Relaxed point defects in MnFe4Si3 (Amm2)

Each is one defect in a periodic cell, named by the atoms that it adds and removes. Nearby atoms may have rearranged, and its site needn't be the most stable one. Unless it was free, the lattice is the bulk crystal's, which may come from another functional.

One interstitial S atom (Fe48Mn12SSi36, net moment 124.7 μB), relaxed in r2SCAN with the lattice free:
97
Lattice="9.3468 0 -0.0132 4.659 -5.837 10.3112 -0.0288 -23.3482 20.6356" pbc="T T T"
Fe 7.01 -1.26 1.536
Fe 2.338 -1.351 1.575
Si 4.668 -2.295 2.171
Si 9.356 -2.319 2.178
Fe 7.021 -4.475 5.034
Fe 2.222 -4.353 5.122
Si 4.705 -3.501 5.622
Si 9.312 -3.518 5.622
Fe 9.278 -5.85 5.883
Fe 4.708 -5.85 5.96
Si 6.984 -5.85 6.949
Si 2.27 -5.85 7
Fe 3.496 -7.828 7.644
Fe 1.138 -7.843 7.662
Fe 5.823 -7.829 7.661
Fe 8.163 -7.829 7.656
Si 4.655 -5.85 8.309
Si 9.316 -5.85 8.272
Si 4.658 -9.371 9.056
Si 9.318 -9.377 9.055
Fe 6.997 -5.85 9.347
Fe 11.658 -5.85 9.357
Si 2.329 -8.181 9.68
Si 6.999 -8.159 9.716
Si 6.994 -11.687 10.339
Mn 4.65 -7.204 10.301
Mn 9.351 -7.201 10.275
Si 2.318 -11.687 10.407
Fe 3.497 -9.683 11.099
Fe 5.823 -9.709 11.088
Fe 8.171 -9.717 11.108
Fe 10.504 -9.669 11.079
Si 4.625 -11.687 11.706
Si 9.391 -11.687 11.678
Fe 6.874 -11.687 12.723
Fe 2.338 -11.687 12.801
Si 6.958 -14.069 13.119
Si 11.671 -9.365 13.144
Si 6.958 -9.304 13.119
Si 2.325 -14.008 13.157
Mn 9.418 -13.141 13.648
Mn 9.418 -10.232 13.648
Mn 4.63 -13.039 13.739
Mn 4.63 -10.334 13.739
Fe 1.155 -15.567 14.534
Fe 5.82 -15.558 14.545
Fe 3.494 -15.549 14.534
Fe 8.168 -15.541 14.535
S 8.075 -11.687 14.508
Fe 11.68 -13.062 15.345
Fe 6.881 -13.183 15.433
Si 4.625 -14.018 15.946
Si 9.364 -14.035 15.933
Fe 6.988 -17.524 16.204
Fe 2.305 -17.524 16.273
Si 6.985 -15.257 16.621
Si 11.661 -15.214 16.587
Mn 4.644 -18.867 17.183
Mn 9.328 -18.858 17.178
Mn 4.644 -16.18 17.183
Mn 9.328 -16.19 17.178
Fe 2.304 -18.895 18.784
Fe 6.979 -18.866 18.801
Fe 6.979 -16.182 18.801
Fe 11.65 -16.153 18.771
Si 4.63 -19.833 19.379
Si 9.317 -19.839 19.367
Fe 4.664 -17.524 19.658
Fe 9.28 -17.524 19.658
Si 2.311 -21.052 20.04
Si 6.988 -21.03 19.991
Mn 4.663 -22.01 20.599
Mn 9.309 -22.006 20.612
Fe 5.816 -19.541 21.403
Fe 8.156 -19.528 21.411
Fe 10.482 -19.501 21.4
Fe 12.83 -19.493 21.419
Fe 6.981 -22.113 22.172
Fe 11.656 -22.023 22.197
Si 4.639 -21.078 22.807
Si 9.327 -21.054 22.813
Fe 4.706 -23.361 23.113
Fe 9.25 -23.361 23.108
Si 11.658 -23.361 24.112
Si 6.981 -23.361 24.23
Fe 5.814 -25.317 24.845
Fe 8.153 -25.335 24.845
Fe 3.48 -25.344 24.86
Fe 10.479 -25.326 24.856
Si 4.62 -23.361 25.484
Si 9.32 -23.361 25.485
Si 6.974 -25.67 26.911
Si 11.644 -25.628 26.932
Fe 5.794 -27.218 28.296
Fe 8.134 -27.218 28.291
Fe 10.456 -27.205 28.285
Fe 12.814 -27.219 28.266
